Relaxed structures from a DFT study of Nb on Rh's site at the coherent twin boundary on (111) in Rh (Fm-3m)

They can include metastable forms and reference structures, such as a clean host or a free molecule. Learned potentials proposed many of the starting structures, and made any amorphous part.

A guest at one site (NbRh191), relaxed in r2SCAN:
192
Lattice="8.0634 -4.6554 0 0 9.3109 0 0 0 35.1183" pbc="T T T"
Rh 4.032 -2.328 -0.002
Rh 6.722 -2.333 -0.002
Nb 0 0 -0.002
Rh 2.682 0 -0.002
Rh 5.376 0 -0.002
Rh 1.341 2.323 -0.002
Rh 4.032 2.328 -0.002
Rh 6.722 2.333 -0.002
Rh 0 4.655 -0.002
Rh 2.688 4.655 -0.002
Rh 5.381 4.655 -0.002
Rh 1.341 6.988 -0.002
Rh 5.376 -3.104 2.194
Rh 1.345 -0.776 2.2
Rh 4.033 -0.779 2.197
Rh 6.721 -0.773 2.197
Rh 0 1.553 2.2
Rh 2.687 1.552 2.194
Rh 5.372 1.552 2.197
Rh 1.342 3.882 2.197
Rh 4.03 3.877 2.197
Rh 6.719 3.879 2.2
Rh 0 6.208 2.194
Rh 2.691 6.207 2.197
Rh 6.721 -3.88 4.396
Rh 2.703 -1.561 4.422
Rh 5.381 -1.554 4.394
Rh 1.343 0.775 4.396
Rh 4.027 0.772 4.394
Rh 6.718 0.782 4.394
Rh 0 3.121 4.422
Rh 2.682 3.102 4.394
Rh 5.36 3.095 4.422
Rh 1.345 5.437 4.394
Rh 4.036 5.428 4.394
Rh 0 7.761 4.396
Rh 4.035 -2.329 6.587
Rh 6.72 -2.328 6.588
Rh 0 0 6.58
Rh 2.687 0 6.588
Rh 5.376 0 6.584
Rh 1.344 2.327 6.588
Rh 4.029 2.326 6.587
Rh 6.72 2.328 6.588
Rh 0 4.659 6.587
Rh 2.688 4.655 6.584
Rh 5.376 4.656 6.588
Rh 1.343 6.984 6.588
Rh 5.375 -3.103 8.781
Rh 1.343 -0.776 8.783
Rh 4.032 -0.776 8.786
Rh 6.72 -0.776 8.786
Rh 0 1.551 8.783
Rh 2.688 1.552 8.781
Rh 5.376 1.552 8.786
Rh 1.344 3.879 8.786
Rh 4.032 3.88 8.786
Rh 6.72 3.88 8.783
Rh 0 6.207 8.781
Rh 2.688 6.207 8.786
Rh 4.031 -2.328 10.983
Rh 6.719 -2.328 10.983
Rh 0 0 10.982
Rh 2.688 0 10.983
Rh 5.376 0 10.982
Rh 1.344 2.328 10.983
Rh 4.032 2.328 10.983
Rh 6.72 2.328 10.983
Rh 0 4.655 10.983
Rh 2.688 4.655 10.982
Rh 5.376 4.655 10.983
Rh 1.344 6.983 10.983
Rh 6.72 -3.88 13.168
Rh 2.688 -1.552 13.17
Rh 5.375 -1.552 13.168
Rh 1.344 0.776 13.168
Rh 4.032 0.776 13.168
Rh 6.72 0.776 13.168
Rh 0 3.104 13.17
Rh 2.688 3.104 13.168
Rh 5.376 3.104 13.17
Rh 1.344 5.431 13.168
Rh 4.031 5.431 13.168
Rh 0 7.759 13.168
Rh 5.376 -3.104 15.363
Rh 1.344 -0.776 15.363
Rh 4.032 -0.776 15.363
Rh 6.72 -0.776 15.363
Rh 0 1.552 15.363
Rh 2.688 1.552 15.363
Rh 5.375 1.552 15.363
Rh 1.344 3.88 15.363
Rh 4.032 3.879 15.363
Rh 6.72 3.88 15.363
Rh 0 6.208 15.363
Rh 2.688 6.207 15.363
Rh 4.032 -2.328 17.557
Rh 6.72 -2.328 17.557
Rh 0 0 17.557
Rh 2.688 0 17.557
Rh 5.376 0 17.557
Rh 1.344 2.328 17.557
Rh 4.032 2.328 17.557
Rh 6.72 2.328 17.557
Rh 0 4.655 17.557
Rh 2.688 4.655 17.557
Rh 5.376 4.655 17.557
Rh 1.344 6.983 17.557
Rh 6.72 -3.88 19.751
Rh 2.688 -1.552 19.75
Rh 5.375 -1.552 19.75
Rh 1.344 0.776 19.751
Rh 4.032 0.776 19.75
Rh 6.72 0.776 19.75
Rh 0 3.103 19.75
Rh 2.688 3.104 19.75
Rh 5.376 3.104 19.75
Rh 1.344 5.431 19.75
Rh 4.032 5.432 19.75
Rh 0 7.759 19.751
Rh 5.376 -3.104 21.944
Rh 1.344 -0.776 21.945
Rh 4.032 -0.776 21.945
Rh 6.72 -0.776 21.945
Rh 0 1.552 21.945
Rh 2.688 1.552 21.944
Rh 5.375 1.552 21.945
Rh 1.344 3.88 21.945
Rh 4.031 3.879 21.945
Rh 6.72 3.88 21.945
Rh 0 6.207 21.944
Rh 2.688 6.207 21.945
Rh 4.032 -2.328 24.13
Rh 6.72 -2.328 24.131
Rh 0 0 24.132
Rh 2.688 0 24.131
Rh 5.376 0 24.131
Rh 1.344 2.328 24.131
Rh 4.031 2.328 24.13
Rh 6.719 2.328 24.131
Rh 0 4.656 24.13
Rh 2.688 4.655 24.131
Rh 5.376 4.655 24.131
Rh 1.344 6.983 24.131
Rh 6.72 -3.88 26.33
Rh 2.688 -1.552 26.333
Rh 5.376 -1.552 26.328
Rh 1.343 0.776 26.33
Rh 4.032 0.776 26.328
Rh 6.72 0.776 26.328
Rh 0 3.104 26.333
Rh 2.688 3.104 26.328
Rh 5.375 3.103 26.333
Rh 1.344 5.431 26.328
Rh 4.032 5.431 26.328
Rh 0 7.76 26.33
Rh 4.029 -2.326 28.527
Rh 6.72 -2.328 28.526
Rh 0 0 28.534
Rh 2.687 0 28.526
Rh 5.376 0 28.53
Rh 1.343 2.327 28.526
Rh 4.035 2.329 28.527
Rh 6.72 2.328 28.526
Rh 0 4.652 28.527
Rh 2.688 4.655 28.53
Rh 5.376 4.655 28.526
Rh 1.344 6.984 28.526
Rh 5.36 -3.095 30.691
Rh 1.343 -0.775 30.718
Rh 4.027 -0.772 30.719
Rh 6.718 -0.782 30.719
Rh 0 1.55 30.718
Rh 2.703 1.561 30.691
Rh 5.381 1.554 30.719
Rh 1.345 3.874 30.719
Rh 4.036 3.883 30.719
Rh 6.721 3.88 30.718
Rh 0 6.189 30.691
Rh 2.682 6.209 30.719
Rh 6.719 -3.879 32.914
Rh 2.687 -1.552 32.92
Rh 5.372 -1.552 32.916
Rh 1.345 0.776 32.914
Rh 4.033 0.779 32.916
Rh 6.721 0.773 32.916
Rh 0 3.103 32.92
Rh 2.691 3.103 32.916
Rh 5.376 3.104 32.92
Rh 1.342 5.429 32.916
Rh 4.03 5.434 32.916
Rh 0 7.758 32.914
